Relaxed crystal structures

Cu3AlGeS5 (P1), relaxed in r2SCAN:
{"group": "P1", "cell": {"a": 6.429, "b": 6.482, "c": 5.281, "alpha": 65.86, "beta": 65.71, "gamma": 79.6}, "sites": [["Ge", "1a", 0, 0, 0], ["Al", "1a", 0.5945, 0.2143, 0.5977], ["Cu", "1a", 0.199, 0.4049, 0.1822], ["Cu", "1a", 0.7979, 0.6064, 0.7748], ["Cu", "1a", 0.3983, 0.8071, 0.3801], ["S", "1a", 0.892, 0.3062, 0.1393], ["S", "1a", 0.4961, 0.5071, 0.7322], ["S", "1a", 0.102, 0.7062, 0.3305], ["S", "1a", 0.7042, 0.9058, 0.9332], ["S", "1a", 0.2974, 0.1068, 0.5448]]}

Cu3AlGeS5 (Cc), relaxed in r2SCAN:
{"group": "Cc", "cell": {"a": 6.429, "b": 18.701, "c": 6.429, "beta": 108.89}, "sites": [["Ge", "4a", 0, 0.8464, 0], ["Al", "4a", 0.0071, 0.4497, 0.0099], ["Cu", "4a", 0.0084, 0.0486, 0.0189], ["Cu", "4a", 0.0179, 0.25, 0.0119], ["Cu", "4a", 0.0167, 0.6515, 0.0122], ["S", "4a", 0.3805, 0.8504, 0.1337], ["S", "4a", 0.3826, 0.4474, 0.1392], ["S", "4a", 0.3895, 0.0487, 0.1391], ["S", "4a", 0.3897, 0.2508, 0.1377], ["S", "4a", 0.3913, 0.6504, 0.1354]]}

AgCu2AlGeS5 (Cc), relaxed in r2SCAN:
{"group": "Cc", "cell": {"a": 6.557, "b": 19.176, "c": 6.562, "beta": 110.1}, "sites": [["Ge", "4a", 0, 0.8511, 0], ["Al", "4a", 0.0068, 0.4536, 0.0107], ["Cu", "4a", 0.0135, 0.0433, 0.0218], ["Ag", "4a", 0.0145, 0.2499, 0.0289], ["Cu", "4a", 0.0209, 0.6485, 0.0107], ["S", "4a", 0.3735, 0.8609, 0.1396], ["S", "4a", 0.3802, 0.447, 0.1448], ["S", "4a", 0.3905, 0.0492, 0.143], ["S", "4a", 0.4194, 0.2523, 0.1189], ["S", "4a", 0.3886, 0.639, 0.1434]]}

Cu3AlGeS5 (P21), relaxed in r2SCAN:
{"group": "P2_1", "cell": {"a": 6.471, "b": 6.16, "c": 9.748, "beta": 109.15}, "sites": [["Ge", "2a", 0.4363, 0, 0.7063], ["Al", "2a", 0.2303, 0.0003, 0.2921], ["Cu", "2a", 0.0374, 0.0194, 0.902], ["Cu", "2a", 0.6343, 0.0185, 0.1005], ["Cu", "2a", 0.8281, 0.0115, 0.4999], ["S", "2a", 0.4344, 0.3739, 0.7014], ["S", "2a", 0.2351, 0.3746, 0.2978], ["S", "2a", 0.0327, 0.3876, 0.8976], ["S", "2a", 0.6364, 0.3859, 0.1013], ["S", "2a", 0.8348, 0.3839, 0.5002]]}

Cu3AlGeS5 (P1), relaxed in r2SCAN:
{"group": "P1", "cell": {"a": 6.402, "b": 6.153, "c": 9.815, "alpha": 90.08, "beta": 108.53, "gamma": 89.87}, "sites": [["Ge", "1a", 0.4333, 0, 0.7], ["Ge", "1a", 0.5783, 0.517, 0.2866], ["Al", "1a", 0.0287, 0.0229, 0.9058], ["Al", "1a", 0.1763, 0.4999, 0.4926], ["Cu", "1a", 0.6396, 0.0127, 0.0954], ["Cu", "1a", 0.2459, 0.0072, 0.2939], ["Cu", "1a", 0.8381, 0.0046, 0.4957], ["Cu", "1a", 0.9696, 0.5142, 0.0952], ["Cu", "1a", 0.3638, 0.5066, 0.8983], ["Cu", "1a", 0.7676, 0.5067, 0.6944], ["S", "1a", 0.4322, 0.3736, 0.6953], ["S", "1a", 0.2467, 0.3791, 0.2949], ["S", "1a", 0.0269, 0.3802, 0.8929], ["S", "1a", 0.6385, 0.3816, 0.0944], ["S", "1a", 0.8401, 0.3795, 0.491], ["S", "1a", 0.5813, 0.8779, 0.2959], ["S", "1a", 0.7679, 0.8793, 0.6999], ["S", "1a", 0.9761, 0.8833, 0.0978], ["S", "1a", 0.3623, 0.8786, 0.897], ["S", "1a", 0.1766, 0.8745, 0.4973]]}

Cu12Al4Ge3SiS20 (P1), relaxed in r2SCAN:
{"group": "P1", "cell": {"a": 8.236, "b": 8.368, "c": 10.539, "alpha": 89.92, "beta": 90.02, "gamma": 90.6}, "sites": [["Si", "1a", -0.0007, 0.0009, -0.0005], ["Ge", "1a", 0, -0.0001, 0.5], ["Ge", "1a", 0.5001, 0.5, 0.2497], ["Ge", "1a", 0.5004, 0.5001, 0.7502], ["Al", "1a", 0.1898, 0.4052, 0.5015], ["Al", "1a", 0.1901, 0.4008, 0.0019], ["Al", "1a", 0.6911, 0.9059, 0.7529], ["Al", "1a", 0.6917, 0.9042, 0.2491], ["Cu", "1a", 0.8982, 0.301, 0.2404], ["Cu", "1a", 0.8962, 0.2996, 0.742], ["Cu", "1a", 0.399, 0.8028, 0.4908], ["Cu", "1a", 0.3934, 0.8018, 0.9909], ["Cu", "1a", 0.0966, 0.7037, 0.74], ["Cu", "1a", 0.0942, 0.7037, 0.238], ["Cu", "1a", 0.5992, 0.203, 0.9867], ["Cu", "1a", 0.5944, 0.2018, 0.4874], ["Cu", "1a", 0.7956, 0.6016, 0.4924], ["Cu", "1a", 0.7966, 0.6063, 0.9928], ["Cu", "1a", 0.2938, 0.1019, 0.7422], ["Cu", "1a", 0.2925, 0.1036, 0.2396], ["S", "1a", 0.2926, 0.5999, 0.3685], ["S", "1a", 0.2918, 0.5964, 0.8697], ["S", "1a", 0.7918, 0.099, 0.6186], ["S", "1a", 0.8016, 0.0945, 0.1136], ["S", "1a", 0.9947, 0.5017, 0.6188], ["S", "1a", 0.9951, 0.5018, 0.1166], ["S", "1a", 0.4936, 0.0022, 0.8677], ["S", "1a", 0.4944, 0.002, 0.3635], ["S", "1a", 0.6988, 0.4035, 0.3664], ["S", "1a", 0.7001, 0.4073, 0.8677], ["S", "1a", 0.1986, 0.9037, 0.6169], ["S", "1a", 0.1877, 0.9083, 0.1114], ["S", "1a", 0.9036, 0.8148, 0.8743], ["S", "1a", 0.8988, 0.8044, 0.3694], ["S", "1a", 0.4017, 0.3037, 0.1183], ["S", "1a", 0.3986, 0.3043, 0.6197], ["S", "1a", 0.0949, 0.2025, 0.3734], ["S", "1a", 0.0902, 0.1939, 0.8788], ["S", "1a", 0.5961, 0.7034, 0.6245], ["S", "1a", 0.5928, 0.7029, 0.1222]]}

Cu2ZnGaAlSe5 (P1), relaxed in r2SCAN:
{"group": "P1", "cell": {"a": 6.867, "b": 6.84, "c": 5.602, "alpha": 65.81, "beta": 66.02, "gamma": 80.67}, "sites": [["Zn", "1a", 0, 0, 0], ["Al", "1a", 0.6047, 0.2038, 0.5684], ["Cu", "1a", 0.2022, 0.3994, 0.1778], ["Cu", "1a", 0.797, 0.5977, 0.7783], ["Ga", "1a", 0.3953, 0.7938, 0.3766], ["Se", "1a", 0.8985, 0.3075, 0.1319], ["Se", "1a", 0.4997, 0.4965, 0.7271], ["Se", "1a", 0.0979, 0.6892, 0.3384], ["Se", "1a", 0.7009, 0.9012, 0.9228], ["Se", "1a", 0.3018, 0.0992, 0.5283]]}

Cu5Ga3Al2Se9S (C2), relaxed in r2SCAN:
{"group": "I2", "cell": {"a": 12.46, "b": 11.012, "c": 12.461, "beta": 90.03}, "sites": [["Ga", "2a", 0, 0, 0], ["Ga", "2b", 0.5, 0.7535, 0], ["Ga", "4c", 0.1991, 0.2522, 0.0987], ["Ga", "4c", 0.8964, 0.7488, 0.2004], ["Al", "4c", 0.3999, 0.0015, 0.1992], ["Al", "4c", 0.7979, 0.0052, 0.3954], ["Cu", "2a", 0, 0.4998, 0], ["Cu", "2b", 0.5, 0.2524, 0], ["Cu", "4c", 0.4009, 0.5019, 0.1997], ["Cu", "4c", 0.797, 0.5089, 0.3898], ["Cu", "4c", 0.2, 0.7516, 0.0997], ["Cu", "4c", 0.8909, 0.2433, 0.2039], ["Se", "4c", 0.0499, 0.6256, 0.1504], ["Se", "4c", 0.8499, 0.3769, 0.0544], ["Se", "4c", 0.8499, 0.6251, 0.5478], ["Se", "4c", 0.4475, 0.3776, 0.8498], ["Se", "4c", 0.6509, 0.6252, 0.9517], ["Se", "4c", 0.0515, 0.3779, 0.652], ["Se", "4c", 0.4528, 0.6272, 0.3482], ["Se", "4c", 0.6538, 0.3772, 0.4495], ["S", "4c", 0.2489, 0.6257, 0.7541], ["Se", "4c", 0.2503, 0.3777, 0.2503]]}
